Relaxed structures from a DFT study of a single Mo adatom at a close-packed step, with In in every second site of its edge, of Mo(110)

They can include metastable forms and reference structures, such as a clean host or a free molecule. Learned potentials proposed many of the starting structures, and made any amorphous part.

A clean slab (In2Mo78), relaxed in r2SCAN+rVV10 with the first 40 atoms held:
80
Lattice="10.8887 0 0 0 11.7612 0 0 0 24.7" pbc="T T F"
Mo 0.907 3.36 2
Mo 3.63 3.36 2
Mo 6.352 3.36 2
Mo 9.074 3.36 2
Mo 1.815 0.84 2.485
Mo 4.537 0.84 2.485
Mo 7.259 0.84 2.485
Mo 9.981 0.84 2.485
Mo 0 10.081 2.97
Mo 2.722 10.081 2.97
Mo 5.444 10.081 2.97
Mo 8.166 10.081 2.97
Mo 0.907 7.561 3.455
Mo 3.63 7.561 3.455
Mo 6.352 7.561 3.455
Mo 9.074 7.561 3.455
Mo 1.815 5.04 3.94
Mo 4.537 5.04 3.94
Mo 7.259 5.04 3.94
Mo 9.981 5.04 3.94
Mo 0 2.52 4.425
Mo 2.722 2.52 4.425
Mo 5.444 2.52 4.425
Mo 8.166 2.52 4.425
Mo 0.907 0 4.91
Mo 3.63 0 4.91
Mo 6.352 0 4.91
Mo 9.074 0 4.91
Mo 1.815 9.241 5.395
Mo 4.537 9.241 5.395
Mo 7.259 9.241 5.395
Mo 9.981 9.241 5.395
Mo 0 6.721 5.88
Mo 2.722 6.721 5.88
Mo 5.444 6.721 5.88
Mo 8.166 6.721 5.88
Mo 0.907 4.2 6.365
Mo 3.63 4.2 6.365
Mo 6.352 4.2 6.365
Mo 9.074 4.2 6.365
Mo 1.799 1.654 6.868
Mo 4.524 1.656 6.864
Mo 7.243 1.654 6.868
Mo 9.968 1.656 6.864
Mo 2.688 10.911 7.365
Mo 5.42 10.905 7.361
Mo 8.132 10.911 7.365
Mo 10.864 10.905 7.361
Mo 0.892 8.388 7.83
Mo 3.607 8.393 7.833
Mo 6.337 8.388 7.83
Mo 9.051 8.393 7.833
Mo 1.799 5.88 8.308
Mo 4.517 5.884 8.311
Mo 7.244 5.88 8.308
Mo 9.961 5.884 8.311
Mo 2.757 3.349 8.78
Mo 8.202 3.349 8.78
Mo 0.004 3.363 8.765
Mo 5.448 3.363 8.765
Mo 0.882 0.846 9.327
Mo 3.599 0.795 9.298
Mo 6.327 0.846 9.327
Mo 9.043 0.795 9.298
Mo 1.832 10.081 9.696
Mo 4.554 10.054 9.689
Mo 7.276 10.081 9.696
Mo 9.998 10.054 9.689
Mo 2.709 7.536 10.174
Mo 8.154 7.536 10.174
Mo 0.009 7.552 10.159
Mo 5.453 7.552 10.159
Mo 0.887 4.989 10.607
Mo 6.332 4.989 10.607
Mo 3.61 5.093 10.61
Mo 9.055 5.093 10.61
Mo 2.007 2.593 10.964
Mo 7.451 2.593 10.964
In 4.734 2.438 11.484
In 10.179 2.438 11.484

A clean slab (In2Mo78), relaxed in PBEsol with the first 40 atoms held:
80
Lattice="10.8412 0 0 0 11.7099 0 0 0 24.5923" pbc="T T F"
Mo 0.903 3.346 1.991
Mo 3.614 3.346 1.991
Mo 6.324 3.346 1.991
Mo 9.034 3.346 1.991
Mo 1.807 0.836 2.474
Mo 4.517 0.836 2.474
Mo 7.228 0.836 2.474
Mo 9.938 0.836 2.474
Mo 0 10.037 2.957
Mo 2.71 10.037 2.957
Mo 5.421 10.037 2.957
Mo 8.131 10.037 2.957
Mo 0.903 7.528 3.44
Mo 3.614 7.528 3.44
Mo 6.324 7.528 3.44
Mo 9.034 7.528 3.44
Mo 1.807 5.018 3.923
Mo 4.517 5.018 3.923
Mo 7.228 5.018 3.923
Mo 9.938 5.018 3.923
Mo 0 2.509 4.406
Mo 2.71 2.509 4.406
Mo 5.421 2.509 4.406
Mo 8.131 2.509 4.406
Mo 0.903 0 4.889
Mo 3.614 0 4.889
Mo 6.324 0 4.889
Mo 9.034 0 4.889
Mo 1.807 9.201 5.372
Mo 4.517 9.201 5.372
Mo 7.228 9.201 5.372
Mo 9.938 9.201 5.372
Mo 0 6.691 5.855
Mo 2.71 6.691 5.855
Mo 5.421 6.691 5.855
Mo 8.131 6.691 5.855
Mo 0.903 4.182 6.337
Mo 3.614 4.182 6.337
Mo 6.324 4.182 6.337
Mo 9.034 4.182 6.337
Mo 1.79 1.647 6.836
Mo 7.211 1.647 6.836
Mo 4.504 1.651 6.832
Mo 9.925 1.651 6.832
Mo 2.679 10.866 7.329
Mo 5.399 10.863 7.327
Mo 8.099 10.866 7.329
Mo 10.819 10.863 7.327
Mo 0.89 8.355 7.792
Mo 3.593 8.358 7.796
Mo 6.31 8.355 7.792
Mo 9.014 8.358 7.796
Mo 1.792 5.853 8.27
Mo 4.499 5.858 8.27
Mo 7.212 5.853 8.27
Mo 9.92 5.858 8.27
Mo 0.002 3.343 8.725
Mo 2.743 3.333 8.733
Mo 5.422 3.343 8.725
Mo 8.163 3.333 8.733
Mo 0.882 0.842 9.283
Mo 3.584 0.79 9.251
Mo 6.302 0.842 9.283
Mo 9.004 0.79 9.251
Mo 1.821 10.032 9.649
Mo 4.534 10.01 9.641
Mo 7.241 10.032 9.649
Mo 9.954 10.01 9.641
Mo 0.007 7.513 10.11
Mo 2.699 7.504 10.122
Mo 5.428 7.513 10.11
Mo 8.12 7.504 10.122
Mo 0.888 4.97 10.554
Mo 6.308 4.97 10.554
Mo 3.6 5.066 10.556
Mo 9.021 5.066 10.556
Mo 2.003 2.589 10.907
Mo 7.424 2.589 10.907
In 4.719 2.421 11.44
In 10.14 2.421 11.44

A clean slab (In2Mo78), relaxed in RPBE with the first 40 atoms held:
80
Lattice="10.9981 0 0 0 11.8794 0 0 0 24.9482" pbc="T T F"
Mo 0.916 3.394 2.02
Mo 3.666 3.394 2.02
Mo 6.415 3.394 2.02
Mo 9.165 3.394 2.02
Mo 1.833 0.849 2.51
Mo 4.583 0.849 2.51
Mo 7.332 0.849 2.51
Mo 10.082 0.849 2.51
Mo 0 10.182 3
Mo 2.75 10.182 3
Mo 5.499 10.182 3
Mo 8.249 10.182 3
Mo 0.916 7.637 3.49
Mo 3.666 7.637 3.49
Mo 6.415 7.637 3.49
Mo 9.165 7.637 3.49
Mo 1.833 5.091 3.98
Mo 4.583 5.091 3.98
Mo 7.332 5.091 3.98
Mo 10.082 5.091 3.98
Mo 0 2.546 4.47
Mo 2.75 2.546 4.47
Mo 5.499 2.546 4.47
Mo 8.249 2.546 4.47
Mo 0.916 0 4.959
Mo 3.666 0 4.959
Mo 6.415 0 4.959
Mo 9.165 0 4.959
Mo 1.833 9.334 5.449
Mo 4.583 9.334 5.449
Mo 7.332 9.334 5.449
Mo 10.082 9.334 5.449
Mo 0 6.788 5.939
Mo 2.75 6.788 5.939
Mo 5.499 6.788 5.939
Mo 8.249 6.788 5.939
Mo 0.916 4.243 6.429
Mo 3.666 4.243 6.429
Mo 6.415 4.243 6.429
Mo 9.165 4.243 6.429
Mo 1.814 1.672 6.936
Mo 4.567 1.674 6.933
Mo 7.313 1.672 6.936
Mo 10.066 1.674 6.933
Mo 2.714 11.023 7.439
Mo 5.473 11.017 7.433
Mo 8.213 11.023 7.439
Mo 10.972 11.017 7.433
Mo 0.902 8.474 7.909
Mo 3.644 8.477 7.912
Mo 6.401 8.474 7.909
Mo 9.143 8.477 7.912
Mo 1.818 5.938 8.393
Mo 4.564 5.942 8.394
Mo 7.317 5.938 8.393
Mo 10.063 5.942 8.394
Mo 0.003 3.394 8.859
Mo 2.785 3.381 8.868
Mo 5.502 3.394 8.859
Mo 8.284 3.381 8.868
Mo 3.64 0.805 9.38
Mo 9.139 0.805 9.38
Mo 0.896 0.86 9.416
Mo 6.395 0.86 9.416
Mo 1.848 10.184 9.783
Mo 4.599 10.157 9.776
Mo 7.347 10.184 9.783
Mo 10.098 10.157 9.776
Mo 0.012 7.627 10.252
Mo 2.741 7.61 10.266
Mo 5.511 7.627 10.252
Mo 8.24 7.61 10.266
Mo 0.902 5.039 10.704
Mo 6.401 5.039 10.704
Mo 3.658 5.144 10.708
Mo 9.157 5.144 10.708
Mo 2.038 2.62 11.068
Mo 7.537 2.62 11.068
In 4.794 2.439 11.659
In 10.293 2.439 11.659
